Relaxed structures: Fm-3m Pt(110) on P4/mmm MnIr(110)

5 cells of Pt(110) on 4 of MnIr(110), with [001] along [1-10]; the film is strained by +3.4% and −2.0% in the plane and −0.6% along its normal. The learned potential PET-MAD placed the film on the substrate, for up to three pairs of terminations. DFT then relaxed up to 6 Å on each side of the interface, with the rest of the substrate held and the rest of the film rigid, and the same atoms of each slab alone.

The interface (Ir24Mn24Pt45), relaxed in r2SCAN+rVV10:
93
Lattice="0 3.8584 0 -14.3928 0 0 0 0 35.84" pbc="T T F"
Ir -12.594 0 6.62
Ir -8.995 0 6.62
Ir -5.397 0 6.62
Ir -1.799 0 6.62
Mn -10.795 1.929 6.62
Mn -7.196 1.929 6.62
Mn -3.598 1.929 6.62
Mn 0 1.929 6.62
Mn -10.795 0 8.549
Mn -7.196 0 8.549
Mn -3.598 0 8.549
Mn 0 0 8.549
Ir -12.594 1.929 8.549
Ir -8.995 1.929 8.549
Ir -5.397 1.929 8.549
Ir -1.799 1.929 8.549
Ir -12.594 0 10.478
Ir -8.995 0 10.478
Ir -5.397 0 10.478
Ir -1.799 0 10.478
Mn -10.795 1.929 10.478
Mn -7.196 1.929 10.478
Mn -3.598 1.929 10.478
Mn 0 1.929 10.478
Mn -10.795 0 12.373
Mn -7.197 0 12.403
Mn -3.598 0 12.426
Mn 0 0 12.405
Ir -12.593 1.929 12.4
Ir -8.995 1.929 12.399
Ir -5.402 1.929 12.426
Ir -1.794 1.929 12.428
Ir -12.564 0 14.295
Ir -9.024 0 14.294
Mn -10.794 1.929 14.337
Ir -5.425 0 14.357
Ir -1.773 0 14.362
Mn -14.38 1.929 14.374
Mn -7.209 1.929 14.371
Mn -3.599 1.929 14.388
Mn -14.294 0 16.138
Mn -7.294 0 16.139
Mn -3.602 0 16.069
Mn -10.791 0 16.222
Ir -12.536 1.929 16.263
Ir -9.05 1.929 16.262
Ir -5.439 1.929 16.398
Ir -1.763 1.929 16.405
Pt -12.462 0 18.158
Pt -9.11 0 18.158
Pt -6.263 0 18.293
Pt -0.905 0 18.299
Pt -3.581 3.858 18.384
Pt -10.784 1.929 19.288
Pt -7.85 1.929 19.548
Pt -13.714 1.929 19.554
Pt -4.999 1.929 19.672
Pt -2.171 1.929 19.677
Pt -12.172 3.858 20.877
Pt -9.391 3.858 20.875
Pt -6.512 3.858 21.016
Pt -0.66 3.858 21.021
Pt -3.587 3.858 21.089
Pt -13.6 1.929 22.335
Pt -10.781 1.929 22.274
Pt -7.964 1.929 22.333
Pt -5.061 1.929 22.382
Pt -2.114 1.929 22.384
Pt -12.222 3.858 23.746
Pt -9.343 3.858 23.746
Pt -6.465 3.858 23.746
Pt -3.586 3.858 23.746
Pt -0.708 3.858 23.746
Pt -13.66 1.929 25.096
Pt -10.781 1.929 25.096
Pt -7.903 1.929 25.096
Pt -5.024 1.929 25.096
Pt -2.146 1.929 25.096
Pt -12.219 0.001 26.472
Pt -9.341 0.001 26.472
Pt -6.462 0.001 26.472
Pt -3.583 0.001 26.472
Pt -0.705 0.001 26.472
Pt -13.655 1.93 27.956
Pt -10.776 1.93 27.956
Pt -7.898 1.93 27.956
Pt -5.019 1.93 27.956
Pt -2.141 1.93 27.956
Pt -12.213 0.001 29.134
Pt -9.334 0.001 29.134
Pt -6.456 0.001 29.134
Pt -3.577 0.001 29.134
Pt -0.699 0.001 29.134

The strained slab of Fm-3m Pt(110) alone (Pt45), relaxed in r2SCAN+rVV10:
45
Lattice="0 3.8584 0 -14.3928 0 0 0 0 24" pbc="T T F"
Pt -12.218 3.854 6.647
Pt -9.34 3.854 6.647
Pt -6.46 3.854 6.647
Pt -3.582 3.854 6.647
Pt -0.704 3.854 6.647
Pt -13.659 1.925 7.795
Pt -10.78 1.925 7.796
Pt -7.902 1.925 7.795
Pt -5.023 1.925 7.796
Pt -2.145 1.925 7.796
Pt -12.223 3.854 9.298
Pt -9.345 3.854 9.298
Pt -6.466 3.854 9.298
Pt -3.587 3.854 9.298
Pt -0.709 3.854 9.298
Pt -13.663 1.925 10.618
Pt -10.785 1.925 10.618
Pt -7.906 1.925 10.618
Pt -5.028 1.925 10.618
Pt -2.149 1.925 10.618
Pt -12.224 3.854 12.009
Pt -9.345 3.854 12.009
Pt -6.467 3.854 12.009
Pt -3.588 3.854 12.009
Pt -0.71 3.854 12.009
Pt -13.661 1.925 13.359
Pt -10.783 1.925 13.359
Pt -7.904 1.925 13.359
Pt -5.026 1.925 13.359
Pt -2.147 1.925 13.359
Pt -12.221 3.855 14.735
Pt -9.342 3.855 14.735
Pt -6.464 3.855 14.735
Pt -3.585 3.855 14.735
Pt -0.706 3.855 14.735
Pt -13.657 1.926 16.22
Pt -10.778 1.926 16.22
Pt -7.9 1.926 16.22
Pt -5.021 1.926 16.22
Pt -2.143 1.926 16.22
Pt -12.215 3.856 17.397
Pt -9.336 3.856 17.397
Pt -6.458 3.856 17.397
Pt -3.579 3.856 17.397
Pt -0.7 3.856 17.397
